Relaxed structures from a DFT study of C on Zr's site in HfZrO4 (P-1)

They can include metastable forms and reference structures, such as a clean host or a free molecule. Learned potentials proposed many of the starting structures, and made any amorphous part.

A periodic cell (CHf24O96Zr23, charge +4), relaxed in r2SCAN:
144
Lattice="4.2063 -10.4216 -5.2528 -4.2767 -10.3946 5.2606 -6.9153 -0.0147 -10.4522" pbc="T T T"
Zr -3.679 -10.674 -14.252
O -2.372 -9.128 -13.012
O -4.226 -11.351 -12.364
O -4.318 -6.133 -12.272
Hf -3.262 -12.933 -11.555
Hf -3.121 -7.599 -11.481
O -4.911 -13.93 -11.264
O -4.791 -8.754 -11.259
O -1.334 -11.758 -10.91
O -6.78 -16.9 -10.615
O -6.683 -11.718 -10.587
O -6.711 -6.53 -10.578
O -6.677 -1.313 -10.507
O -2.009 -9.044 -10.26
O -3.961 -17.315 -9.723
O -3.814 -12.147 -9.717
O -3.913 -6.925 -9.672
Hf -5.705 -18.28 -9.505
Hf -5.547 -2.913 -9.48
Hf -5.632 -13.246 -9.36
Hf -5.633 -8.024 -9.378
Hf -0.576 -8.005 -9.249
Zr -2.73 -15.852 -8.954
Zr -2.743 -10.545 -8.956
Zr -7.862 -5.448 -8.959
Zr -7.902 -15.843 -8.926
Zr -7.838 -10.651 -8.938
Zr -2.695 -5.429 -8.937
O -4.425 -14.728 -8.651
O 0.653 -9.552 -8.745
O -4.404 -4.335 -8.651
O -4.441 -9.512 -8.637
O -1.171 -11.774 -8.09
O -6.308 -16.99 -7.955
O -6.24 -11.78 -7.961
O -6.26 -6.555 -7.968
O -1.146 -6.586 -7.922
O -6.744 -3.822 -7.778
O -5.846 -1.421 -7.823
O -6.747 -14.276 -7.732
O -1.623 -14.293 -7.741
O -6.749 -9.058 -7.731
O -1.635 -9.073 -7.673
O -5.253 -19.721 -7.37
O -3.498 -16.642 -7.095
O 1.68 -11.315 -7.076
O -8.565 -11.318 -7.026
O -3.442 -11.281 -7.044
O -8.589 -6.103 -7.049
O -3.443 -6.109 -7.029
Zr -5.177 -15.418 -6.751
Zr -0.052 -10.233 -6.774
Zr -5.158 -5.015 -6.759
C -5.013 -1.207 -6.839
Zr -5.173 -10.196 -6.742
Hf -2.301 -12.815 -6.357
Hf -7.374 -12.813 -6.33
Hf -7.387 -7.587 -6.34
Hf -2.279 -7.607 -6.272
O 1.133 -8.716 -6.07
O -9.084 -13.925 -6.027
O -3.989 -13.917 -6.027
O -9.083 -8.704 -5.997
O -4.001 -8.681 -6.01
O -3.922 -3.534 -6.013
O -0.738 -11.721 -5.393
O -5.821 -16.885 -5.301
O -5.823 -11.695 -5.318
O -5.83 -6.495 -5.335
O -0.687 -6.498 -5.334
O -1.193 -14.367 -5.137
O -6.316 -14.337 -5.102
O -6.337 -9.157 -5.091
O -1.175 -9.155 -5.096
O -6.264 -3.908 -5.12
O -1.141 -3.936 -5.128
O -3.113 -17.482 -4.602
O 2.081 -12.153 -4.484
O 2.11 -6.95 -4.486
O -3.052 -12.168 -4.429
O -8.16 -12.122 -4.445
O -3.017 -6.967 -4.398
O -2.973 -1.768 -4.442
Hf 0.35 -13.245 -4.175
Hf 0.394 -8.034 -4.167
Hf -4.747 -13.255 -4.14
Hf -4.732 -8.038 -4.145
Hf -4.66 -2.878 -4.108
Zr -1.89 -15.877 -3.753
Zr -6.949 -10.653 -3.746
Zr -1.85 -10.655 -3.718
Zr -1.787 -5.458 -3.696
O -3.601 -14.795 -3.457
O 1.543 -14.733 -3.465
O 1.627 -9.526 -3.457
O -3.626 -9.575 -3.415
O -8.807 -9.475 -3.418
O -3.509 -4.341 -3.413
O -0.293 -16.995 -2.767
O -0.243 -11.784 -2.753
O -5.565 -11.77 -2.665
O -5.321 -6.568 -2.717
O -0.219 -6.594 -2.736
O -0.761 -19.493 -2.51
O -5.851 -14.286 -2.469
O -0.794 -14.293 -2.532
O -5.99 -9.086 -2.452
O -0.697 -9.093 -2.499
O -0.712 -3.868 -2.525
O -2.619 -16.57 -1.88
O -8.033 -11.431 -1.772
O -2.576 -11.317 -1.804
O -2.514 -6.095 -1.787
Zr 0.786 -15.414 -1.584
Zr -4.274 -15.41 -1.495
Zr -4.282 -10.208 -1.493
Zr 0.878 -10.208 -1.531
Zr -4.218 -4.963 -1.504
Zr 0.859 -5.032 -1.549
Hf -1.441 -18.044 -1.117
Hf -1.374 -12.814 -1.094
Hf -1.363 -7.626 -1.092
Hf -6.327 -7.524 -1.113
Hf -1.339 -2.406 -1.109
Hf -6.461 -12.909 -0.991
O -3.089 -13.899 -0.795
O -3.1 -8.691 -0.802
O -3.062 -3.454 -0.813
O -4.936 -11.697 -0.089
O -4.907 -6.48 -0.114
O -0.325 -19.525 0.106
O -0.279 -14.337 0.11
O -5.429 -9.124 0.113
O -0.244 -9.148 0.096
O -0.245 -3.953 0.066
O -2.112 -12.152 0.799
O -2.119 -6.965 0.802
Hf -3.83 -13.211 1.115
Hf -3.817 -8.049 1.113
Zr -6.085 -10.622 1.548
O -2.685 -14.737 1.814
O -2.65 -9.539 1.82
O -4.473 -11.768 2.544
Zr -3.375 -10.201 3.728

A periodic cell (CHf24O96Zr23, charge -2), relaxed in r2SCAN:
144
Lattice="4.2063 -10.4216 -5.2528 -4.2767 -10.3946 5.2606 -6.9153 -0.0147 -10.4522" pbc="T T T"
Zr -3.525 -10.64 -14.111
O -2.697 -8.952 -13.133
O -4.292 -6.129 -12.262
O -4.364 -11.307 -12.247
Hf -3.125 -12.776 -11.551
Hf -3.081 -7.713 -11.577
O -4.875 -13.909 -11.255
O -4.873 -8.69 -11.262
O -6.757 -16.902 -10.572
O -6.754 -11.707 -10.56
O -6.71 -6.5 -10.562
O -6.663 -1.297 -10.573
O -1.703 -11.862 -10.403
O -2.153 -9.019 -10.198
O -3.942 -17.344 -9.685
O -4.025 -12.088 -9.674
O -3.923 -6.929 -9.654
Hf -5.683 -18.474 -9.353
Hf -5.626 -13.239 -9.369
Hf -0.541 -8.079 -9.364
Hf -5.6 -8.042 -9.368
Hf -5.611 -2.838 -9.333
Zr -2.74 -15.871 -8.96
Zr -2.688 -10.652 -8.986
Zr -2.718 -5.467 -8.957
Zr -7.852 -15.871 -8.905
Zr -7.842 -10.65 -8.916
Zr -7.817 -5.44 -8.917
O 0.692 -9.552 -8.667
O -4.433 -4.368 -8.654
O -4.44 -14.73 -8.636
O -4.459 -9.548 -8.648
O -1.119 -6.605 -7.975
O -6.37 -1.516 -7.992
O -6.228 -16.944 -7.949
O -6.278 -11.785 -7.938
O -1.094 -11.772 -7.909
O -6.245 -6.596 -7.939
O -6.768 -14.267 -7.695
O -1.643 -14.258 -7.73
O -6.765 -9.079 -7.715
O -1.588 -9.084 -7.681
O -6.736 -3.939 -7.689
O -3.465 -16.565 -7.038
O -8.559 -11.284 -6.969
O -3.436 -11.316 -7.036
O 1.714 -11.293 -7.043
O -8.561 -6.092 -7.022
O -3.397 -6.087 -7.001
Zr -5.156 -10.208 -6.754
Zr -5.187 -15.413 -6.735
Zr -0.023 -10.212 -6.734
Zr -5.149 -4.999 -6.728
C -4.323 -20.518 -6.438
Hf -2.209 -17.988 -6.337
Hf -7.402 -12.811 -6.276
Hf -2.273 -12.808 -6.307
Hf -7.402 -7.608 -6.308
Hf -2.235 -7.613 -6.304
O -9.145 -8.626 -6.087
O -3.98 -3.387 -6.09
O -3.865 -19.322 -6.043
O -9.117 -13.879 -6.006
O -3.984 -13.898 -6.011
O -3.947 -8.692 -6.028
O 1.161 -8.675 -6.048
O -0.703 -16.902 -5.361
O -5.817 -16.912 -5.333
O -5.835 -11.698 -5.327
O -0.708 -11.702 -5.319
O -5.796 -6.525 -5.333
O -0.678 -6.477 -5.347
O -6.312 -14.353 -5.087
O -1.172 -14.353 -5.114
O -6.274 -9.141 -5.124
O -1.15 -9.143 -5.093
O -6.262 -4.003 -5.103
O -1.168 -3.909 -5.128
O -3.062 -17.391 -4.486
O 2.125 -6.952 -4.453
O -3.037 -12.159 -4.403
O 2.104 -12.147 -4.449
O -2.98 -6.97 -4.4
O -2.97 -1.771 -4.399
O -8.126 -12.195 -4.316
Hf -4.768 -13.223 -4.118
Hf 0.412 -13.226 -4.146
Hf -4.71 -8.027 -4.146
Hf 0.428 -8.048 -4.136
Hf -4.747 -2.78 -4.134
Zr -1.863 -15.864 -3.721
Zr -7.026 -10.555 -3.713
Zr -1.822 -10.647 -3.693
Zr -1.806 -5.429 -3.698
O -8.657 -9.503 -3.607
O -3.584 -14.75 -3.427
O 1.561 -14.751 -3.447
O -3.555 -9.562 -3.431
O 1.539 -9.575 -3.447
O -3.541 -4.357 -3.447
O -0.272 -16.985 -2.748
O -5.432 -11.783 -2.686
O -0.257 -11.793 -2.715
O -0.218 -6.579 -2.727
O -5.332 -6.538 -2.721
O -0.769 -19.468 -2.523
O -5.877 -14.265 -2.462
O -0.755 -14.279 -2.492
O -0.749 -9.066 -2.483
O -5.818 -8.999 -2.523
O -0.699 -3.86 -2.494
O -2.584 -16.514 -1.818
O -2.564 -11.304 -1.774
O -2.521 -6.075 -1.782
O -7.473 -10.897 -1.553
Zr -4.299 -15.394 -1.507
Zr 0.845 -15.388 -1.517
Zr -4.292 -10.198 -1.514
Zr 0.861 -10.195 -1.52
Zr -4.247 -4.956 -1.524
Zr 0.909 -5.005 -1.516
Hf -1.388 -18.014 -1.086
Hf -1.38 -12.815 -1.071
Hf -1.357 -7.601 -1.079
Hf -1.325 -2.376 -1.059
Hf -6.499 -12.794 -1.028
O -3.105 -13.893 -0.78
O -3.086 -8.668 -0.812
O -3.058 -3.453 -0.805
O -4.918 -11.688 -0.073
O -0.315 -19.556 0.053
O -0.297 -14.339 0.127
O -5.38 -9.126 0.124
O -0.276 -9.133 0.125
O -0.249 -3.93 0.124
O -2.13 -12.168 0.841
O -2.108 -6.955 0.82
Hf -3.845 -13.226 1.128
Hf -3.817 -8.032 1.106
Zr -6.067 -10.623 1.55
O -2.676 -14.748 1.82
O -2.672 -9.559 1.79
O -4.479 -11.763 2.529
Zr -3.388 -10.176 3.736

A periodic cell (CHf24O96Zr23, charge -1, atomic moments summing to 0.7 μB), relaxed in r2SCAN:
144
Lattice="4.2063 -10.4216 -5.2528 -4.2767 -10.3946 5.2606 -6.9153 -0.0147 -10.4522" pbc="T T T"
Zr -3.563 -10.642 -14.124
O -2.675 -8.952 -13.124
O -4.371 -11.302 -12.255
O -4.299 -6.111 -12.263
Hf -3.117 -12.758 -11.558
Hf -3.096 -7.693 -11.566
O -4.862 -13.916 -11.254
O -4.876 -8.679 -11.261
O -6.753 -11.703 -10.564
O -6.71 -6.488 -10.56
O -6.68 -1.29 -10.583
O -6.728 -16.932 -10.54
O -1.668 -11.809 -10.455
O -2.14 -9.027 -10.235
O -4 -12.091 -9.682
O -3.925 -6.918 -9.655
O -3.942 -17.366 -9.634
Hf -5.621 -13.23 -9.379
Hf -0.537 -8.077 -9.389
Hf -5.605 -8.028 -9.362
Hf -5.708 -18.445 -9.303
Hf -5.622 -2.828 -9.339
Zr -2.742 -15.851 -8.95
Zr -2.68 -10.64 -9.002
Zr -2.715 -5.453 -8.957
Zr -7.865 -15.852 -8.9
Zr -7.843 -10.641 -8.916
Zr -7.819 -5.442 -8.91
O -4.454 -9.536 -8.655
O 0.689 -9.54 -8.678
O -4.447 -14.724 -8.64
O -4.422 -4.328 -8.648
O -1.121 -6.594 -7.983
O -6.362 -1.483 -8.004
O -6.236 -16.93 -7.938
O -6.275 -11.771 -7.947
O -1.101 -11.762 -7.926
O -6.246 -6.58 -7.934
O -6.769 -14.254 -7.703
O -1.643 -14.247 -7.734
O -6.76 -9.069 -7.693
O -1.595 -9.072 -7.699
O -6.74 -3.924 -7.69
O 1.704 -11.289 -7.052
O -3.449 -16.514 -7.026
O -8.584 -11.318 -7.014
O -3.433 -11.308 -7.047
O -8.597 -6.168 -7.013
O -3.404 -6.075 -7.007
Zr -5.137 -10.196 -6.768
Zr -5.187 -15.398 -6.732
Zr -0.029 -10.2 -6.744
Zr -5.154 -4.993 -6.733
Hf -2.22 -17.97 -6.34
Hf -7.405 -12.804 -6.3
Hf -2.266 -12.796 -6.314
Hf -7.397 -7.621 -6.266
Hf -2.236 -7.6 -6.315
O -3.928 -19.238 -6.108
O -3.98 -3.39 -6.086
O -9.111 -13.874 -5.993
O -3.983 -13.885 -6.012
O -3.954 -8.675 -6.028
O 1.161 -8.671 -6.046
O -9.018 -8.827 -5.821
O -0.702 -16.889 -5.353
O -0.682 -6.463 -5.35
O -5.827 -16.893 -5.334
O -5.822 -11.702 -5.34
O -0.705 -11.693 -5.329
O -5.819 -6.524 -5.33
O -6.316 -14.333 -5.089
O -1.175 -14.343 -5.113
O -6.263 -9.149 -5.09
O -1.154 -9.129 -5.102
O -6.261 -3.981 -5.104
O -1.181 -3.885 -5.137
O -3.062 -17.388 -4.488
O 2.096 -12.142 -4.453
O 2.122 -6.938 -4.452
O -8.165 -12.09 -4.357
O -3.037 -12.145 -4.412
O -2.985 -6.951 -4.41
O -2.98 -1.744 -4.421
Hf -4.743 -13.239 -4.132
Hf 0.407 -13.228 -4.142
Hf -4.697 -8.013 -4.132
Hf 0.418 -8.031 -4.138
Hf -4.75 -2.763 -4.144
Zr -1.859 -15.86 -3.719
Zr -6.901 -10.625 -3.741
Zr -1.816 -10.638 -3.702
Zr -1.812 -5.411 -3.703
O -3.58 -14.752 -3.432
O 1.569 -14.744 -3.424
O 1.535 -9.556 -3.444
O -3.549 -9.546 -3.426
O -3.542 -4.331 -3.445
O -8.558 -9.412 -3.041
O -0.272 -16.978 -2.73
O -5.45 -11.757 -2.717
O -0.258 -11.784 -2.722
O -0.219 -6.562 -2.729
O -5.337 -6.535 -2.718
O -0.761 -19.462 -2.506
O -0.752 -14.275 -2.492
O -5.871 -14.238 -2.468
O -0.752 -9.053 -2.483
O -5.808 -9.011 -2.493
O -0.703 -3.846 -2.5
O -2.583 -16.503 -1.814
O -2.566 -11.302 -1.792
O -2.531 -6.074 -1.794
O -7.604 -10.929 -1.684
C -8.459 -9.836 -1.702
Zr -4.304 -15.384 -1.508
Zr 0.846 -15.386 -1.51
Zr -4.264 -10.169 -1.497
Zr 0.853 -10.183 -1.517
Zr 0.9 -4.988 -1.517
Zr -4.249 -4.947 -1.523
Hf -1.398 -18.008 -1.077
Hf -1.382 -12.806 -1.079
Hf -1.352 -7.58 -1.079
Hf -1.337 -2.371 -1.07
Hf -6.53 -12.775 -1.029
O -3.107 -13.883 -0.785
O -3.069 -8.671 -0.784
O -3.058 -3.455 -0.797
O -4.939 -11.668 -0.099
O -0.304 -19.539 0.068
O -0.296 -14.341 0.121
O -5.383 -9.109 0.135
O -0.276 -9.12 0.132
O -0.251 -3.921 0.126
O -2.151 -12.126 0.814
O -2.118 -6.924 0.806
Hf -3.853 -13.208 1.115
Hf -3.821 -8.009 1.117
Zr -6.074 -10.604 1.546
O -2.676 -14.719 1.821
O -2.633 -9.479 1.865
O -4.482 -11.746 2.516
Zr -3.391 -10.182 3.747

A periodic cell (CHf24O96Zr23, charge +3, atomic moments summing to 0.9 μB), relaxed in r2SCAN:
144
Lattice="4.2063 -10.4216 -5.2528 -4.2767 -10.3946 5.2606 -6.9153 -0.0147 -10.4522" pbc="T T T"
Zr -3.645 -10.553 -14.191
O -2.632 -8.988 -13.173
O -4.245 -11.332 -12.336
O -4.31 -6.149 -12.274
Hf -3.072 -7.699 -11.586
Hf -3.282 -12.912 -11.545
O -4.822 -8.743 -11.258
O -4.908 -13.942 -11.243
O -1.343 -11.766 -10.897
O -6.773 -16.93 -10.576
O -6.688 -11.714 -10.57
O -6.711 -6.517 -10.564
O -6.674 -1.284 -10.466
O -2.022 -9.072 -10.275
O -3.997 -17.307 -9.669
O -3.819 -12.14 -9.702
O -3.901 -6.944 -9.676
Hf -5.558 -2.876 -9.455
Hf -5.79 -18.359 -9.382
Hf -5.611 -8.004 -9.374
Hf -5.64 -13.235 -9.341
Hf -0.584 -8.007 -9.28
Zr -2.718 -5.452 -8.96
Zr -7.899 -15.848 -8.909
Zr -2.753 -15.842 -8.947
Zr -7.833 -10.631 -8.915
Zr -2.743 -10.54 -8.949
Zr -7.857 -5.453 -8.936
O 0.648 -9.555 -8.749
O -4.433 -14.698 -8.636
O -4.447 -9.511 -8.627
O -4.406 -4.314 -8.643
O -1.168 -11.764 -8.085
O -6.265 -6.538 -7.952
O -6.268 -16.909 -7.945
O -6.237 -11.755 -7.944
O -1.147 -6.583 -7.937
O -6.734 -3.786 -7.759
O -5.845 -1.331 -7.814
O -1.612 -14.275 -7.731
O -6.759 -14.238 -7.717
O -1.633 -9.063 -7.682
O -6.749 -9.049 -7.686
O 1.679 -11.307 -7.066
O -4.182 -18.96 -6.996
O -3.432 -16.499 -7.04
O -8.584 -11.345 -7.038
O -3.431 -11.268 -7.029
O -8.62 -6.17 -7.033
O -3.443 -6.097 -7.026
Zr -0.051 -10.222 -6.774
Zr -5.163 -5.012 -6.753
C -5.019 -1.173 -6.817
Zr -5.194 -15.402 -6.734
Zr -5.159 -10.178 -6.728
Hf -7.372 -12.788 -6.313
Hf -2.295 -12.81 -6.343
Hf -7.416 -7.608 -6.262
Hf -2.267 -7.592 -6.279
O 1.123 -8.692 -6.083
O -9.073 -13.906 -5.985
O -4 -13.881 -6.018
O -3.98 -8.667 -6.007
O -3.926 -3.513 -6.017
O -9.003 -8.872 -5.751
O -0.714 -16.914 -5.361
O -0.726 -11.716 -5.387
O -5.82 -16.902 -5.322
O -5.818 -11.685 -5.303
O -5.847 -6.503 -5.326
O -0.683 -6.479 -5.335
O -1.186 -14.363 -5.125
O -6.321 -14.329 -5.088
O -6.285 -9.152 -5.06
O -1.171 -9.144 -5.103
O -6.263 -3.906 -5.111
O -1.14 -3.92 -5.114
O -3.113 -17.482 -4.587
O 2.093 -12.15 -4.458
O 2.101 -6.945 -4.486
O -3.045 -12.162 -4.417
O -8.181 -12.03 -4.417
O -2.998 -6.946 -4.4
O -2.97 -1.771 -4.43
Hf 0.39 -13.235 -4.158
Hf 0.387 -8.024 -4.163
Hf -4.74 -13.253 -4.132
Hf -4.693 -8.03 -4.122
Hf -4.662 -2.875 -4.098
Zr -1.887 -15.88 -3.76
Zr -1.823 -10.657 -3.716
Zr -6.902 -10.626 -3.724
Zr -1.778 -5.44 -3.678
O -3.594 -14.787 -3.456
O 1.539 -9.565 -3.486
O 1.56 -14.732 -3.42
O -3.557 -9.559 -3.411
O -3.512 -4.34 -3.405
O -8.438 -9.071 -2.979
O -0.292 -16.988 -2.752
O -5.559 -11.765 -2.654
O -0.238 -11.793 -2.736
O -5.334 -6.57 -2.714
O -0.214 -6.581 -2.724
O -0.766 -19.482 -2.537
O -5.846 -14.277 -2.459
O -0.784 -14.3 -2.51
O -5.84 -9.087 -2.471
O -0.716 -9.081 -2.483
O -0.7 -3.86 -2.499
O -2.617 -16.551 -1.878
O -2.567 -11.336 -1.811
O -2.528 -6.107 -1.79
O -8.048 -11.357 -1.738
Zr 0.78 -15.429 -1.552
Zr -4.272 -15.399 -1.496
Zr -4.248 -10.203 -1.484
Zr 0.864 -10.199 -1.52
Zr -4.236 -4.972 -1.491
Zr 0.888 -5.023 -1.528
Hf -1.442 -18.036 -1.121
Hf -1.369 -12.815 -1.084
Hf -6.378 -7.563 -1.133
Hf -1.355 -7.612 -1.077
Hf -1.346 -2.385 -1.059
Hf -6.456 -12.908 -0.978
O -3.085 -13.9 -0.773
O -3.066 -8.715 -0.759
O -3.049 -3.471 -0.796
O -4.93 -11.691 -0.076
O -0.347 -19.522 0.014
O -0.28 -14.338 0.128
O -5.426 -9.126 0.108
O -0.249 -9.135 0.122
O -0.231 -3.944 0.093
O -2.128 -12.112 0.8
O -2.135 -6.926 0.793
Hf -3.827 -13.198 1.136
Hf -3.828 -8.033 1.113
Zr -6.087 -10.615 1.551
O -2.669 -14.712 1.84
O -2.606 -9.454 1.905
O -4.468 -11.754 2.566
Zr -3.378 -10.195 3.741

A periodic cell (CHf12O48Zr11, charge -2), relaxed in r2SCAN:
72
Lattice="-6.0065 5.1987 -5.2178 -6.0416 -5.2094 -5.2139 -3.3502 0.0228 10.493" pbc="T T T"
O -8.407 -0.943 -7.051
C -9.803 0.922 -6.927
Hf -7.401 -2.419 -6.295
O -9.075 1.674 -6.129
O -6.258 -3.995 -5.186
O -11.012 -1.424 -5.158
O -6.264 1.247 -5.083
O -11.511 1.411 -4.878
O -8.141 3.407 -4.489
O -8.11 -1.79 -4.377
Hf -9.875 -2.809 -4.112
Hf -4.799 -2.831 -4.115
Hf -9.867 2.346 -4.073
Zr -6.94 -0.258 -3.66
Zr -12 -0.238 -3.709
O -8.648 0.853 -3.396
O -5.495 3.725 -2.8
O -6.132 -3.705 -2.716
O -5.279 -1.35 -2.696
O -10.431 -1.364 -2.63
O -10.91 1.311 -2.366
O -5.819 1.284 -2.448
O -12.806 -0.946 -1.818
O -7.623 -0.929 -1.771
O -2.502 -0.908 -1.814
O -7.702 4.289 -1.803
Zr -14.491 0.225 -1.489
Zr -4.254 0.197 -1.477
Zr -9.336 0.192 -1.429
Hf -6.414 -2.503 -1.081
Hf -6.413 2.878 -1.074
O -8.194 -3.507 -0.762
O -3.052 1.707 -0.779
O -8.137 1.709 -0.747
O -4.869 -1.322 -0.1
O -10.064 -1.289 -0.036
O -5.381 1.209 0.136
O -10.474 1.277 0.224
O -7.274 -1.673 0.783
O -12.436 -1.64 0.83
O -7.325 3.589 0.772
Hf -8.927 -2.817 1.118
Hf -8.899 2.385 1.119
Zr -6.038 -0.258 1.525
Zr -0.903 -0.236 1.541
Zr -11.168 -0.263 1.667
O -2.722 0.79 1.787
O -7.735 -4.254 1.902
O -7.709 0.921 1.877
O -12.757 1.169 2.237
O -4.482 -1.402 2.521
O -9.476 -1.333 2.516
O -9.568 3.869 2.52
O -10.086 -3.829 2.752
O -10.004 1.374 2.818
O -4.973 1.361 2.77
O -6.781 -0.958 3.449
Zr -3.367 0.223 3.715
Zr -8.463 0.211 3.771
Hf -5.584 -2.419 4.225
Hf -5.576 2.833 4.183
Hf -10.627 2.867 4.164
O -7.263 1.703 4.499
O -7.213 -3.615 4.64
O -4.052 -1.282 5.131
O -9.116 3.914 5.115
O -9.141 -1.31 5.187
O -4.483 1.29 5.375
O -6.393 -1.678 6.052
Hf -8.069 2.389 6.393
Zr -5.167 -0.21 6.768
O -6.842 0.935 7.106

A periodic cell (CHf12O48Zr11, charge -2), relaxed in r2SCAN:
72
Lattice="-6.0065 5.1987 -5.2178 -6.0416 -5.2094 -5.2139 -3.3502 0.0228 10.493" pbc="T T T"
O -8.39 -0.554 -6.922
C -9.516 0.49 -6.833
Hf -7.393 -2.343 -6.294
Hf -7.308 2.83 -6.324
O -8.977 1.567 -6.081
O -6.293 -3.917 -5.2
O -11.025 -1.423 -5.155
O -6.229 1.272 -5.092
O -11.5 1.397 -4.925
O -8.141 3.427 -4.497
O -8.108 -1.761 -4.404
Hf -4.73 -2.876 -4.072
Hf -9.873 -2.787 -4.129
Hf -9.84 2.319 -4.139
Zr -12.005 -0.219 -3.714
Zr -6.898 -0.249 -3.678
O -8.615 0.863 -3.39
O -5.49 3.716 -2.809
O -6.06 -3.747 -2.677
O -5.262 -1.355 -2.711
O -10.429 -1.355 -2.648
O -5.81 1.284 -2.458
O -10.9 1.316 -2.397
O -12.801 -0.921 -1.804
O -7.609 -0.935 -1.797
O -2.497 -0.885 -1.813
O -7.696 4.297 -1.824
Zr -9.305 0.205 -1.465
Zr -4.241 0.206 -1.493
Zr -14.515 0.25 -1.498
Hf -6.409 -2.505 -1.093
Hf -6.408 2.887 -1.088
O -3.073 1.819 -0.864
O -8.2 -3.499 -0.774
O -8.117 1.715 -0.751
O -10.044 -1.267 -0.068
O -4.874 -1.32 -0.125
O -5.355 1.21 0.125
O -10.459 1.294 0.187
O -7.286 -1.668 0.782
O -7.325 3.61 0.762
O -12.378 -1.668 0.884
Hf -8.946 -2.805 1.108
Hf -8.888 2.411 1.11
Zr -6.029 -0.261 1.505
Zr -0.887 -0.222 1.533
Zr -11.158 -0.169 1.581
O -2.705 0.813 1.753
O -7.746 -4.238 1.889
O -7.704 0.924 1.857
O -12.754 1.046 2.166
O -4.482 -1.399 2.488
O -9.594 -1.327 2.532
O -9.564 3.9 2.503
O -10.102 -3.797 2.75
O -9.974 1.418 2.776
O -4.965 1.374 2.756
O -6.791 -0.947 3.438
Zr -3.363 0.227 3.689
Zr -8.46 0.242 3.759
Hf -5.582 -2.407 4.19
Hf -5.563 2.846 4.168
O -7.255 1.73 4.478
O -7.214 -3.602 4.616
O -4.047 -1.272 5.102
O -9.116 3.951 5.115
O -9.122 -1.28 5.176
O -4.48 1.298 5.36
O -6.355 -1.706 6.058
Hf -8.052 2.4 6.383
Zr -5.156 -0.205 6.754
O -6.854 0.91 7.073

A periodic cell (CHf12O48Zr11, charge +4), relaxed in HSE06:
72
Lattice="-6.0065 5.1987 -5.2178 -6.0416 -5.2094 -5.2139 -3.3502 0.0228 10.493" pbc="T T T"
O -10.328 1.099 -7.323
O -8.911 -1.031 -6.998
C -10.149 -1.193 -6.798
Hf -7.347 -2.478 -6.233
O -10.66 -1.322 -5.625
O -6.28 -3.882 -5.067
O -6.249 1.298 -5.121
O -11.358 1.435 -4.933
O -8.153 3.418 -4.547
O -8.094 -1.719 -4.407
Hf -9.781 -2.833 -4.058
Hf -9.917 2.469 -3.937
Zr -6.975 -0.173 -3.656
Zr -12.075 -0.065 -3.651
O -8.658 0.94 -3.421
O -10.501 -1.295 -2.789
O -5.369 -1.317 -2.669
O -4.941 3.801 -2.553
O -5.674 -3.889 -2.496
O -5.789 1.379 -2.499
O -10.935 1.394 -2.362
O -7.553 4.253 -1.908
O -2.535 -1.006 -1.831
O -7.682 -0.869 -1.791
O -12.763 -0.829 -1.763
Zr -9.381 0.208 -1.486
Zr -4.218 0.197 -1.492
Zr -14.421 0.294 -1.408
Hf -6.443 -2.331 -0.954
Hf -6.532 2.717 -1.029
O -8.106 -3.512 -0.695
O -2.996 1.648 -0.726
O -8.207 1.728 -0.731
O -10.044 -1.24 -0.082
O -4.882 -1.211 -0.024
O -10.494 1.3 0.228
O -5.35 1.339 0.168
O -12.349 -1.659 0.822
O -7.275 -1.6 0.818
O -7.103 3.563 0.777
Hf -8.952 -2.763 1.148
Hf -8.904 2.444 1.149
Zr -0.982 -0.252 1.487
Zr -11.166 -0.175 1.52
Zr -6.047 -0.15 1.593
O -7.723 -4.194 1.943
O -2.527 0.916 1.872
O -12.997 0.996 1.928
O -7.75 0.968 1.898
O -9.78 -1.284 2.584
O -4.458 -1.28 2.606
O -9.47 3.906 2.604
O -10.031 -3.841 2.818
O -10.148 1.385 2.819
O -4.836 1.369 2.794
O -6.822 -0.887 3.429
Zr -8.497 0.255 3.742
Zr -3.29 0.256 3.792
Hf -5.55 2.862 4.138
Hf -5.571 -2.312 4.226
Hf -10.498 2.94 4.176
O -7.247 1.722 4.477
O -7.246 -3.448 4.571
O -9.156 -1.217 5.154
O -3.956 -1.229 5.194
O -9.083 3.988 5.258
O -4.426 1.316 5.397
O -6.326 -1.603 6.056
Hf -8.077 -2.582 6.299
Hf -7.933 2.321 6.314
Zr -5.076 -0.169 6.826
O -6.775 0.925 7.145
